Relaxed point defects in Ga8BiAs7 (F-43m)

Each is one defect in a periodic cell, named by the atoms that it adds and removes. Nearby atoms may have rearranged, and its site needn't be the most stable one. Unless it was free, the lattice is the bulk crystal's, which may come from another functional.

Br in place of one As atom (As27Bi4BrGa32, charge +2), relaxed in r2SCAN:
64
Lattice="0 11.5072 0 -11.5072 0 0 0 0 11.5072" pbc="T T T"
Bi -0.056 11.492 0.004
Ga -1.649 4.543 1.207
Ga -9.799 1.35 1.338
Ga -4.338 1.434 1.436
Ga -10.06 7.22 1.424
Ga -7.167 10.066 1.422
Ga -7.21 4.246 1.504
Ga -4.259 7.289 1.489
Ga -1.511 9.957 1.539
As -8.58 5.783 2.825
Br -0.031 2.843 2.897
As -5.744 2.871 2.881
As -2.91 5.783 2.893
As -11.49 8.623 2.881
As -5.752 8.633 2.874
As -8.595 11.48 2.91
As -2.911 11.472 2.862
Ga -7.235 1.507 4.245
Ga -1.509 7.29 4.228
Ga -4.338 4.316 4.318
Ga -7.168 7.203 4.327
Ga -4.262 9.973 4.265
Ga -10.072 10.054 4.322
Ga -9.782 4.436 4.415
Ga -1.64 1.229 4.52
As -8.593 2.846 5.78
As -2.911 2.887 5.785
Bi -0.061 5.748 5.768
As -5.748 5.756 5.752
As -8.63 8.623 5.752
As -2.871 8.624 5.757
As -11.486 11.479 5.782
Bi -5.767 11.487 5.771
Ga -10.072 1.432 7.206
Ga -7.165 4.331 7.196
Ga -4.318 7.185 7.184
Ga -9.999 7.26 7.248
Ga -1.436 10.051 7.207
Ga -4.264 1.486 7.286
Ga -1.512 4.207 7.303
Ga -7.274 9.976 7.28
As -8.628 -0.001 8.633
As -11.491 2.87 8.639
As -5.753 2.877 8.629
As -8.626 5.763 8.612
As -2.868 5.756 8.623
As -11.491 8.632 8.628
As -5.742 8.631 8.628
As -2.874 11.499 8.633
Ga -1.511 1.519 9.969
Ga -10.059 4.329 10.042
Ga -4.258 4.262 9.969
Ga -7.274 7.285 9.973
Ga -9.996 10.012 9.999
Ga -7.171 1.425 10.059
Ga -1.433 7.206 10.051
Ga -4.319 10.075 10.075
As -5.749 0.001 11.504
As -8.585 2.924 11.481
As -2.91 2.859 11.474
As -11.468 5.785 11.476
Bi -5.758 5.778 11.48
As -8.625 8.648 11.496
As -2.869 8.634 11.502

Br in place of one As atom (As27Bi4BrGa32), loosely relaxed in r2SCAN:
64
Lattice="0 11.5072 0 -11.5072 0 0 0 0 11.5072" pbc="T T T"
Bi -11.287 0.278 0.288
Ga -1.852 4.569 1.167
Ga -4.386 1.422 1.426
Ga -7.165 4.321 1.417
Ga -10.085 7.179 1.436
Ga -7.211 10.052 1.426
Ga -1.44 10.08 1.448
Ga -4.26 7.387 1.5
Ga -9.647 1.92 1.96
As -8.581 5.757 2.815
As -0.012 8.631 2.849
As -5.782 2.863 2.868
Br -0.946 2.908 2.855
As -2.999 5.847 2.892
As -5.814 8.627 2.883
As -2.985 11.41 2.851
As -8.52 11.474 2.943
Ga -9.65 3.756 3.795
Ga -1.399 7.154 4.244
Ga -4.223 9.856 4.25
Ga -7.093 1.387 4.348
Ga -4.389 4.305 4.311
Ga -7.223 7.178 4.322
Ga -10.073 10.064 4.278
Ga -1.81 1.194 4.55
Bi -11.274 5.462 5.466
As -0.001 0.005 5.732
As -2.797 8.536 5.746
As -8.67 8.616 5.748
As -8.525 2.792 5.763
As -2.99 2.889 5.84
As -5.787 5.76 5.76
Bi -5.607 11.39 5.862
Ga -10.07 1.455 7.182
Ga -7.213 4.317 7.185
Ga -1.436 4.297 7.156
Ga -10.051 7.171 7.179
Ga -4.324 7.184 7.174
Ga -1.428 10.059 7.186
Ga -7.311 9.975 7.265
Ga -4.222 1.497 7.396
As -5.813 2.868 8.618
As -0.011 2.89 8.605
As -8.658 5.75 8.621
As -2.84 5.754 8.559
As -11.495 8.637 8.619
As -5.764 8.627 8.619
As -8.664 11.496 8.63
As -2.795 11.502 8.708
Ga -4.261 4.246 9.868
Ga -1.439 7.202 10.034
Ga -7.293 7.267 9.976
Ga -7.218 1.423 10.062
Ga -1.397 1.501 10.084
Ga -10.081 4.295 10.06
Ga -10.048 10.078 10.083
Ga -4.324 10.075 10.06
As -2.995 2.844 11.399
Bi -5.655 5.825 11.429
As -8.575 2.924 11.483
As -0.029 5.745 11.493
As -8.659 8.624 11.495
As -2.837 8.683 11.485
As -5.792 11.483 11.486

Br in place of one As atom (As27Bi4BrGa32, charge +2), relaxed in HSE06:
64
Lattice="0 11.5072 0 -11.5072 0 0 0 0 11.5072" pbc="T T T"
Ga -1.649 4.536 1.214
Ga -9.806 1.335 1.316
Ga -4.346 1.433 1.439
Ga -10.061 7.219 1.424
Ga -7.162 10.064 1.423
Ga -7.211 4.248 1.502
Ga -4.259 7.285 1.488
Ga -1.514 9.96 1.537
As -8.58 5.783 2.827
Br -0.02 2.84 2.905
As -5.747 2.874 2.879
As -2.913 5.777 2.894
As -11.491 8.624 2.88
As -5.748 8.632 2.875
As -8.594 11.487 2.904
As -2.91 11.478 2.861
Ga -7.225 1.503 4.248
Ga -1.511 7.286 4.225
Ga -4.345 4.313 4.319
Ga -7.164 7.205 4.327
Ga -4.263 9.979 4.266
Ga -10.069 10.054 4.319
Ga -9.787 4.448 4.429
Ga -1.634 1.235 4.516
As -8.589 2.846 5.777
As -2.911 2.889 5.781
As -5.746 5.759 5.755
Bi -0.07 5.752 5.769
As -8.629 8.625 5.752
As -2.872 8.624 5.753
As -11.485 11.477 5.782
Bi -5.763 11.487 5.772
Ga -10.071 1.434 7.206
Ga -7.16 4.33 7.199
Ga -4.316 7.189 7.186
Ga -10 7.256 7.248
Ga -1.443 10.051 7.208
Ga -4.264 1.484 7.281
Ga -1.514 4.21 7.3
Ga -7.272 9.98 7.279
As -8.629 0.001 8.633
As -11.491 2.872 8.637
As -5.748 2.876 8.629
As -8.623 5.761 8.614
As -2.87 5.757 8.623
As -11.492 8.633 8.627
As -5.744 8.629 8.629
As -2.873 11.505 8.636
Ga -1.511 1.524 9.974
Ga -10.061 4.327 10.043
Ga -4.259 4.264 9.974
Ga -1.436 7.21 10.049
Ga -7.269 7.278 9.982
Ga -9.999 10.013 10.002
Ga -7.166 1.424 10.057
Ga -4.318 10.072 10.07
As -8.584 2.922 11.479
As -2.914 2.857 11.481
As -11.472 5.784 11.476
Bi -5.752 5.776 11.484
As -8.623 8.647 11.498
As -2.871 8.635 11.501
As -5.746 11.505 11.5
Bi -0.068 11.489 11.505

Br in place of one As atom (As27Bi4BrGa32), relaxed in HSE06:
64
Lattice="0 11.5072 0 -11.5072 0 0 0 0 11.5072" pbc="T T T"
Bi -11.277 0.287 0.292
Ga -1.856 4.567 1.172
Ga -4.38 1.428 1.436
Ga -7.172 4.324 1.411
Ga -10.091 7.182 1.438
Ga -7.209 10.052 1.416
Ga -1.425 10.087 1.447
Ga -4.26 7.381 1.498
Ga -9.644 1.924 1.954
As -8.58 5.768 2.817
As -2.982 11.403 2.85
As -5.794 2.868 2.868
Br -0.946 2.905 2.853
As -2.993 5.849 2.898
As -5.816 8.626 2.878
As -0.013 8.633 2.856
As -8.525 11.474 2.935
Ga -9.642 3.772 3.802
Ga -4.232 9.86 4.25
Ga -4.381 4.3 4.306
Ga -7.221 7.18 4.326
Ga -1.392 7.151 4.253
Ga -10.072 10.063 4.281
Ga -7.104 1.387 4.35
Ga -1.811 1.194 4.545
Bi -11.268 5.449 5.452
As -0.007 0.001 5.734
As -2.799 8.541 5.743
As -8.527 2.802 5.769
As -2.982 2.89 5.842
As -5.78 5.754 5.755
As -8.673 8.613 5.751
Bi -5.617 11.389 5.862
Ga -10.072 1.452 7.179
Ga -7.211 4.323 7.189
Ga -1.422 4.295 7.154
Ga -10.063 7.155 7.164
Ga -4.319 7.182 7.169
Ga -1.43 10.053 7.192
Ga -7.313 9.971 7.273
Ga -4.23 1.495 7.389
As -5.814 2.866 8.62
As -0.012 2.881 8.608
As -8.665 5.754 8.622
As -2.833 5.753 8.558
As -11.489 8.632 8.618
As -5.755 8.627 8.617
As -8.672 11.493 8.632
As -2.798 11.505 8.705
Ga -4.26 4.247 9.87
Ga -1.441 7.208 10.036
Ga -7.293 7.274 9.972
Ga -7.217 1.413 10.061
Ga -1.393 1.49 10.092
Ga -10.09 4.296 10.059
Ga -10.061 10.087 10.095
Ga -4.318 10.075 10.062
As -2.994 2.842 11.398
Bi -5.657 5.827 11.423
As -8.577 2.919 11.473
As -0.033 5.746 11.496
As -8.665 8.623 11.493
As -2.834 8.687 11.492
As -5.779 11.488 11.489

Ru in place of one Ga atom (As28Bi4Ga31Ru, charge -1), loosely relaxed in r2SCAN:
64
Lattice="0 11.5072 0 -11.5072 0 0 0 0 11.5072" pbc="T T T"
As -0.002 5.719 0.004
Bi -5.751 5.756 0.016
As -5.786 11.504 0.002
Bi -11.378 0.126 0.103
Ga -4.334 1.42 1.433
Ga -10.087 7.172 1.433
Ru -9.851 1.661 1.528
Ga -7.294 4.213 1.479
Ga -1.402 4.247 1.46
Ga -4.222 7.283 1.496
Ga -1.463 10.044 1.496
Ga -7.258 10.105 1.458
As -8.805 0.053 2.866
As -11.457 2.7 2.872
As -5.776 2.866 2.873
As -8.641 5.73 2.873
As -2.873 5.739 2.869
As -5.768 8.632 2.867
As -0.007 8.625 2.878
As -2.884 11.498 2.879
Ga -7.323 1.501 4.211
Ga -10.006 4.182 4.211
Ga -1.516 7.252 4.233
Ga -4.256 9.988 4.234
Ga -1.464 1.432 4.345
Ga -4.337 4.317 4.314
Ga -7.191 7.17 4.314
Ga -10.073 10.048 4.343
Bi -5.759 0.011 5.741
Bi -11.495 5.748 5.741
As -2.882 8.624 5.75
As -8.629 2.876 5.769
As -2.895 2.893 5.758
As -5.757 5.75 5.752
As -8.615 8.613 5.756
As -0.017 11.49 5.758
Ga -10.087 1.42 7.18
Ga -7.182 4.324 7.187
Ga -4.322 7.185 7.186
Ga -1.436 10.069 7.192
Ga -4.229 1.533 7.26
Ga -1.523 4.256 7.255
Ga -9.971 7.276 7.261
Ga -7.251 9.983 7.255
As -5.735 2.886 8.612
As -0.012 2.88 8.614
As -8.619 5.77 8.612
As -2.878 5.759 8.639
As -5.748 8.629 8.638
As -0.001 8.629 8.64
As -8.626 11.494 8.613
As -2.876 11.505 8.639
Ga -7.171 1.442 10.023
Ga -1.49 1.511 10.013
Ga -10.065 4.335 10.024
Ga -4.247 4.25 9.998
Ga -7.256 7.259 9.998
Ga -9.993 10.016 10.012
Ga -1.431 7.177 10.09
Ga -4.328 10.076 10.089
As -8.607 2.897 11.388
As -2.887 2.869 11.505
As -8.637 8.619 11.505
As -2.848 8.658 11.505

Ru in place of one Ga atom (As28Bi4Ga31Ru, charge +1), loosely relaxed in r2SCAN:
64
Lattice="0 11.5072 0 -11.5072 0 0 0 0 11.5072" pbc="T T T"
Bi -11.454 0.045 0.019
As -2.889 2.873 0.005
Bi -5.772 5.728 0
As -8.628 8.609 0.006
As -2.864 8.638 0.001
As -5.753 11.496 0
As -8.706 2.792 0.067
Ga -4.327 1.422 1.434
Ga -1.448 4.329 1.413
Ga -10.08 7.173 1.435
Ga -7.174 10.049 1.413
Ga -7.292 4.21 1.52
Ga -4.246 7.254 1.493
Ga -1.506 9.997 1.533
Ru -10.002 1.496 1.587
As -8.633 0.022 2.863
As -11.48 2.863 2.86
As -5.741 2.882 2.873
As -8.62 5.76 2.875
As -2.881 5.751 2.883
As -11.505 8.618 2.877
As -5.748 8.619 2.882
As -2.883 11.504 2.878
Ga -7.261 1.549 4.232
Ga -9.951 4.234 4.228
Ga -1.515 7.262 4.24
Ga -4.233 9.979 4.239
Ga -1.447 1.415 4.332
Ga -4.323 4.321 4.327
Ga -7.181 7.18 4.325
Ga -10.086 10.054 4.33
Bi 0.001 5.741 5.741
Bi -5.758 11.492 5.739
As -8.625 2.875 5.769
As -2.881 2.874 5.756
As -5.755 5.749 5.76
As -8.627 8.621 5.756
As -2.877 8.619 5.757
As -0.002 11.498 5.756
Ga -10.078 1.423 7.178
Ga -7.18 4.321 7.196
Ga -4.322 7.179 7.185
Ga -1.434 10.067 7.179
Ga -4.252 1.513 7.271
Ga -1.521 4.251 7.261
Ga -9.984 7.251 7.275
Ga -7.252 9.978 7.262
As -5.766 2.867 8.642
As -0.001 2.877 8.61
As -8.633 5.733 8.645
As -2.882 5.753 8.633
As -5.748 8.62 8.634
As -0.008 8.63 8.638
As -8.624 11.499 8.611
As -2.871 11.494 8.639
Ga -1.524 1.555 9.974
Ga -4.249 4.24 9.986
Ga -7.258 7.252 9.988
Ga -9.945 9.974 9.974
Ga -7.199 1.402 10.077
Ga -10.098 4.299 10.08
Ga -1.438 7.182 10.077
Ga -4.32 10.064 10.078
As -0.005 5.75 11.505

Ru in place of one Ga atom (As28Bi4Ga31Ru, atomic moments summing to 0.7 μB), loosely relaxed in r2SCAN:
64
Lattice="0 11.5072 0 -11.5072 0 0 0 0 11.5072" pbc="T T T"
As -2.889 2.866 0.001
Bi -5.758 5.742 0.011
As -0.004 5.735 0.004
As -8.633 8.611 0.002
As -2.863 8.638 0.001
As -5.766 11.499 0.004
Bi -11.432 0.067 0.06
Ga -4.33 1.419 1.438
Ga -1.423 4.28 1.432
Ga -10.082 7.171 1.437
Ga -7.22 10.08 1.432
Ga -7.29 4.21 1.492
Ga -4.236 7.263 1.502
Ga -1.493 10.01 1.511
Ru -9.942 1.558 1.558
As -8.725 0.016 2.879
As -11.482 2.778 2.878
As -5.762 2.872 2.874
As -8.628 5.74 2.873
As -2.873 5.737 2.877
As -5.763 8.627 2.875
As -0.006 8.617 2.877
As -2.884 11.495 2.88
Ga -7.3 1.522 4.217
Ga -9.975 4.201 4.217
Ga -1.515 7.253 4.24
Ga -4.248 9.983 4.239
Ga -1.46 1.417 4.344
Ga -4.328 4.313 4.321
Ga -7.188 7.174 4.32
Ga -10.086 10.038 4.343
Bi -5.764 0.001 5.739
Bi -11.497 5.737 5.739
As -8.626 2.873 5.772
As -2.89 2.876 5.763
As -5.754 5.748 5.755
As -8.624 8.61 5.763
As -2.88 8.62 5.755
As -0.009 11.491 5.76
Ga -10.081 1.42 7.183
Ga -7.178 4.321 7.193
Ga -4.321 7.179 7.188
Ga -1.433 10.065 7.188
Ga -4.245 1.517 7.27
Ga -1.518 4.248 7.257
Ga -9.979 7.254 7.272
Ga -7.253 9.981 7.259
As -5.749 2.875 8.63
As -0.001 2.881 8.617
As -8.624 5.749 8.632
As -2.875 5.753 8.637
As -11.505 8.631 8.644
As -5.747 8.625 8.636
As -8.619 11.501 8.617
As -2.869 11.499 8.643
Ga -1.5 1.533 9.997
Ga -4.247 4.246 9.995
Ga -7.253 7.254 9.994
Ga -9.964 10 9.998
Ga -7.182 1.431 10.061
Ga -10.071 4.318 10.062
Ga -1.431 7.18 10.083
Ga -4.322 10.069 10.084
As -8.659 2.841 11.485

Ru in place of one Ga atom (As28Bi4Ga31Ru, charge -3, atomic moments summing to 1.5 μB), relaxed in r2SCAN:
64
Lattice="0 11.5072 0 -11.5072 0 0 0 0 11.5072" pbc="T T T"
As -5.742 0.02 0.002
As -2.858 2.876 0.004
As -11.485 5.764 0.002
As -8.632 8.649 0.006
Bi -0.027 11.482 0.006
Ga -4.296 1.449 1.426
Ga -1.428 4.332 1.434
Ga -10.058 7.21 1.427
Ga -7.175 10.079 1.435
Ga -10.003 1.505 1.498
Ga -7.259 4.247 1.509
Ga -4.26 7.247 1.5
Ga -1.536 9.969 1.539
As -8.629 0 2.877
As -2.878 0.017 2.874
As -5.75 2.874 2.866
As 0 2.878 2.876
As -8.633 5.755 2.866
As -2.882 5.752 2.888
As -11.488 8.627 2.875
As -5.755 8.625 2.888
Ga -7.253 1.502 4.247
Ga -10.004 4.253 4.247
Ga -1.521 7.309 4.237
Ga -4.197 9.985 4.237
Ga -1.432 1.433 4.327
Ga -10.071 10.073 4.327
Ga -4.373 4.352 4.367
Ga -7.151 7.131 4.366
As -8.629 2.876 5.734
As -2.869 8.637 5.741
As -11.494 0.012 5.753
As -2.88 2.878 5.755
Bi -0.054 5.734 5.762
As -8.626 8.624 5.754
Bi -5.773 11.451 5.763
As -5.654 5.852 5.866
Ga -7.149 4.358 7.119
Ga -1.441 10.063 7.14
Ga -10.062 1.445 7.163
Ru -4.235 7.272 7.155
Ga -4.259 1.497 7.254
Ga -1.57 4.249 7.336
Ga -10.009 7.248 7.253
Ga -7.261 9.937 7.337
As -8.632 0.023 8.627
As -11.485 2.876 8.625
As -5.747 2.9 8.621
As -8.606 5.76 8.622
As -2.98 5.816 8.573
As -5.694 8.526 8.572
As -0.014 8.622 8.628
As -2.885 11.49 8.627
Ga -1.507 1.507 9.979
Ga -4.183 4.249 9.969
Ga -1.475 7.133 10.044
Ga -7.259 7.325 9.971
Ga -10.001 10.001 9.982
Ga -4.374 10.029 10.044
Ga -7.172 1.445 10.065
Ga -10.062 4.334 10.064
As -8.627 2.88 11.503
Bi -5.765 5.741 11.463
As -2.884 8.622 11.504

Ru in place of one Ga atom (As28Bi4Ga31Ru, charge -2, atomic moments summing to 0.7 μB), relaxed in r2SCAN:
64
Lattice="0 11.5072 0 -11.5072 0 0 0 0 11.5072" pbc="T T T"
As -8.637 8.649 0
As -2.87 8.635 0.02
Ga -4.301 1.44 1.421
Ga -1.43 4.328 1.427
Ga -10.064 7.202 1.42
Ga -7.179 10.077 1.43
Ga -10.002 1.506 1.492
Ga -7.277 4.231 1.501
Ga -4.257 7.248 1.497
Ga -1.505 9.991 1.531
As -2.866 0.017 2.866
As -5.764 2.862 2.857
As -0.002 2.875 2.868
As -8.635 5.748 2.867
As -2.884 5.751 2.879
As -11.483 8.633 2.87
As -5.749 8.626 2.879
As -8.635 11.502 2.868
Ga -7.265 1.496 4.238
Ga -10.01 4.247 4.241
Ga -1.525 7.308 4.215
Ga -4.199 9.991 4.219
Ga -1.429 1.436 4.322
Ga -4.37 4.339 4.331
Ga -7.143 7.137 4.344
Ga -10.066 10.072 4.326
As -11.491 0.013 5.746
As -8.637 2.871 5.731
As -2.898 2.876 5.739
Bi -0.046 5.751 5.747
As -8.619 8.607 5.745
As -2.866 8.641 5.744
Bi -5.759 11.466 5.747
As -5.661 5.815 5.858
Ga -7.161 4.34 7.127
Ga -1.434 10.075 7.138
Ga -10.063 1.439 7.158
Ru -4.252 7.263 7.152
Ga -4.258 1.498 7.254
Ga -1.608 4.288 7.284
Ga -10.007 7.249 7.253
Ga -7.207 9.899 7.292
As -5.752 2.891 8.619
As -0.015 2.899 8.601
As -8.612 5.756 8.617
As -3.03 5.844 8.602
As -5.65 8.492 8.625
As -0.013 8.627 8.617
As -8.605 11.488 8.604
As -2.881 11.494 8.621
Ga -1.506 1.509 9.969
Ga -4.214 4.238 9.99
Ga -10.077 4.334 10.049
Ga -1.48 7.174 10.048
Ga -7.268 7.299 9.989
Ga -9.999 10 9.971
Ga -7.175 1.431 10.052
Ga -4.334 10.041 10.066
As -5.748 0.011 11.502
As -8.641 2.87 11.48
As -2.857 2.87 11.504
Bi -5.775 5.736 11.485
As -11.503 5.762 11.493
Bi -0.012 11.495 11.497

Ru in place of one Ga atom (As28Bi4Ga31Ru, charge +1), loosely relaxed in HSE06:
64
Lattice="0 11.5072 0 -11.5072 0 0 0 0 11.5072" pbc="T T T"
Bi -11.437 0.064 0.033
As -2.886 2.868 0.006
Bi -5.776 5.722 0.002
As -0.002 5.749 0.001
As -8.631 8.615 0.007
As -2.86 8.64 0.008
As -5.75 11.498 -0.001
As -8.722 2.781 0.076
Ga -4.327 1.422 1.436
Ga -1.446 4.323 1.408
Ga -10.079 7.175 1.436
Ga -7.176 10.056 1.408
Ga -7.298 4.203 1.517
Ga -4.249 7.249 1.49
Ga -1.495 10.006 1.527
Ru -10.015 1.485 1.576
As -8.651 0.026 2.845
As -11.473 2.851 2.845
As -2.876 -0.001 2.875
As -5.745 2.879 2.873
As -8.622 5.755 2.871
As -2.875 5.751 2.879
As -11.501 8.625 2.875
As -5.75 8.622 2.877
Ga -7.272 1.543 4.223
Ga -9.955 4.226 4.224
Ga -1.511 7.265 4.24
Ga -4.235 9.987 4.237
Ga -1.444 1.418 4.326
Ga -4.319 4.317 4.321
Ga -7.183 7.179 4.322
Ga -10.084 10.057 4.327
Bi 0 5.737 5.739
Bi -5.76 11.499 5.74
As -0.003 11.499 5.748
As -8.624 2.873 5.765
As -2.879 2.871 5.754
As -5.754 5.745 5.757
As -8.629 8.621 5.754
As -2.878 8.623 5.756
Ga -10.079 1.421 7.175
Ga -7.183 4.318 7.199
Ga -4.321 7.179 7.187
Ga -1.431 10.068 7.179
Ga -4.251 1.516 7.275
Ga -1.517 4.242 7.264
Ga -9.985 7.248 7.274
Ga -7.259 9.984 7.264
As -8.627 0 8.618
As -11.5 2.873 8.617
As -5.77 2.865 8.65
As -2.877 5.752 8.634
As -5.749 8.624 8.633
As -0.005 8.632 8.642
As -2.867 11.494 8.641
As -8.634 5.732 8.651
Ga -1.514 1.549 9.983
Ga -4.248 4.24 9.992
Ga -7.258 7.253 9.994
Ga -9.951 9.986 9.985
Ga -7.205 1.405 10.09
Ga -10.096 4.296 10.089
Ga -1.436 7.183 10.082
Ga -4.317 10.064 10.081

Ru in place of one Ga atom (As28Bi4Ga31Ru, atomic moments summing to 0.8 μB), loosely relaxed in HSE06:
64
Lattice="0 11.5072 0 -11.5072 0 0 0 0 11.5072" pbc="T T T"
As -2.882 2.863 0.011
As -11.5 5.725 -0.001
Bi -5.757 5.742 0.007
As -8.637 8.618 0.01
As -2.856 8.645 0.006
As -5.776 11.506 -0.001
Bi -11.416 0.085 0.077
Ga -4.333 1.415 1.437
Ga -1.41 4.275 1.436
Ga -10.086 7.168 1.437
Ga -7.225 10.089 1.437
Ru -9.943 1.557 1.546
Ga -7.293 4.207 1.48
Ga -4.237 7.263 1.496
Ga -1.481 10.02 1.511
As -8.745 0.015 2.874
As -11.485 2.755 2.874
As -5.768 2.869 2.866
As -8.631 5.733 2.867
As -2.873 5.734 2.871
As -5.764 8.628 2.872
As -0.001 8.622 2.88
As -2.878 11.5 2.879
Ga -7.307 1.516 4.211
Ga -9.986 4.195 4.211
Ga -1.513 7.251 4.237
Ga -4.247 9.987 4.238
Ga -4.333 4.309 4.314
Ga -7.19 7.167 4.314
Ga -1.461 1.414 4.351
Ga -10.086 10.039 4.351
Bi -5.764 0.003 5.74
Bi -11.498 5.737 5.743
As -8.631 2.871 5.764
As -2.893 2.878 5.76
As -5.754 5.746 5.756
As -8.622 8.607 5.759
As -2.877 8.621 5.751
As -0.011 11.489 5.764
Ga -10.08 1.419 7.183
Ga -7.183 4.316 7.191
Ga -4.319 7.181 7.188
Ga -1.436 10.063 7.194
Ga -4.239 1.515 7.272
Ga -1.517 4.24 7.262
Ga -9.984 7.261 7.273
Ga -7.26 9.983 7.261
As -11.502 2.877 8.621
As -5.741 2.879 8.627
As -8.62 5.757 8.627
As -2.873 5.755 8.635
As -5.747 8.627 8.635
As -8.622 11.505 8.622
As -0.003 8.632 8.652
As -2.868 11.497 8.652
Ga -1.493 1.531 10.007
Ga -4.238 4.244 10
Ga -7.256 7.26 10
Ga -9.97 10.008 10.007
Ga -7.184 1.443 10.053
Ga -10.058 4.315 10.053
Ga -1.43 7.175 10.092
Ga -4.326 10.069 10.092
As -8.66 2.84 11.473

Ru in place of one Ga atom (As28Bi4Ga31Ru, charge -1), relaxed in HSE06:
64
Lattice="0 11.5072 0 -11.5072 0 0 0 0 11.5072" pbc="T T T"
As -5.792 -0.001 0.005
As -2.885 2.864 0.003
As 0 5.713 0.006
Bi -5.745 5.761 0.009
As -8.642 8.622 0.003
As -2.841 8.665 0.005
Bi -11.353 0.153 0.122
Ga -4.337 1.416 1.434
Ga -10.09 7.169 1.434
Ru -9.834 1.678 1.52
Ga -7.293 4.213 1.463
Ga -1.385 4.228 1.465
Ga -4.222 7.284 1.496
Ga -7.278 10.123 1.464
Ga -1.447 10.06 1.491
As -8.83 0.056 2.863
As -11.455 2.675 2.868
As -5.783 2.864 2.865
As -8.643 5.723 2.865
As -2.869 5.729 2.859
As -5.777 8.637 2.859
As -0.007 8.625 2.88
As -2.882 11.499 2.881
Ga -7.337 1.498 4.202
Ga -10.009 4.169 4.202
Ga -1.518 7.248 4.232
Ga -4.259 9.987 4.232
Ga -4.342 4.313 4.303
Ga -7.194 7.164 4.303
Ga -10.075 10.047 4.349
Ga -1.463 1.43 4.352
Bi -5.766 0.013 5.735
Bi -11.493 5.741 5.735
As -5.758 5.749 5.749
As -2.882 8.624 5.75
As -8.632 2.874 5.769
As -2.899 2.891 5.755
As -8.616 8.609 5.753
As -0.022 11.484 5.766
Ga -10.088 1.418 7.179
Ga -7.185 4.321 7.187
Ga -4.322 7.185 7.186
Ga -1.441 10.064 7.205
Ga -4.227 1.523 7.262
Ga -1.522 4.252 7.256
Ga -9.983 7.279 7.261
Ga -7.255 9.984 7.255
As -5.729 2.885 8.608
As -0.007 2.881 8.614
As -8.622 5.776 8.608
As -2.875 5.762 8.639
As -5.745 8.631 8.638
As -8.625 11.499 8.614
As 0 8.634 8.655
As -2.871 11.505 8.655
Ga -7.167 1.444 10.018
Ga -1.474 1.509 10.028
Ga -4.241 4.246 10
Ga -10.062 4.337 10.021
Ga -7.26 7.265 10
Ga -9.997 10.032 10.028
Ga -1.429 7.175 10.099
Ga -4.331 10.077 10.099
As -8.599 2.904 11.365

Ge in place of one Ga atom (As28Bi4Ga31Ge, charge -1), relaxed in r2SCAN:
64
Lattice="0 11.5072 0 -11.5072 0 0 0 0 11.5072" pbc="T T T"
As -2.873 2.87 0.007
As -8.635 8.634 0.007
Bi -0.018 11.489 0.014
Ga -4.333 1.418 1.447
Ga -1.421 4.324 1.419
Ga -10.088 7.174 1.447
Ga -7.182 10.087 1.419
Ga -9.996 1.512 1.499
Ga -7.27 4.236 1.499
Ga -4.246 7.261 1.503
Ga -1.531 9.973 1.535
As -5.752 2.882 2.845
As -8.624 5.754 2.844
As -8.628 0.005 2.875
As -11.501 2.88 2.875
As -2.872 5.751 2.868
As -5.755 8.635 2.868
As -0.002 8.629 2.883
As -2.875 11.504 2.882
Ga -7.254 1.526 4.23
Ga -9.98 4.254 4.23
Ga -4.255 9.996 4.25
Ga -1.431 1.423 4.319
Ga -4.324 4.29 4.289
Ga -7.216 7.182 4.288
Ga -1.512 7.251 4.25
Ga -10.084 10.075 4.32
As -8.632 2.874 5.747
As -2.879 2.869 5.741
As -5.762 5.744 5.654
As -8.636 8.627 5.74
As -11.504 0.003 5.75
Bi -0.007 5.73 5.762
As -2.89 8.618 5.765
Bi -5.777 11.5 5.762
Ga -10.082 1.424 7.201
Ga -7.178 4.329 7.16
Ge -4.376 7.13 7.249
Ga -1.433 10.073 7.196
Ga -4.246 1.506 7.259
Ga -1.494 4.179 7.272
Ga -10.001 7.262 7.258
Ga -7.327 10.012 7.271
As -8.627 0.036 8.634
As -2.869 0.012 8.635
As -11.471 2.878 8.634
As -5.735 2.899 8.621
As -2.768 5.731 8.635
As -8.609 5.772 8.62
As -11.494 8.638 8.636
As -5.776 8.738 8.635
Ga -1.494 1.526 9.997
Ga -4.202 4.254 9.987
Ga -7.253 7.303 9.987
Ga -9.979 10.013 9.998
Ga -7.177 1.449 10.07
Ga -10.058 4.33 10.07
Ga -1.407 7.184 10.098
Ga -4.322 10.099 10.098
As -5.747 0.028 11.499
As -8.624 2.882 11.493
As -11.478 5.759 11.5
Bi -5.753 5.753 11.486
As -2.876 8.63 11.499
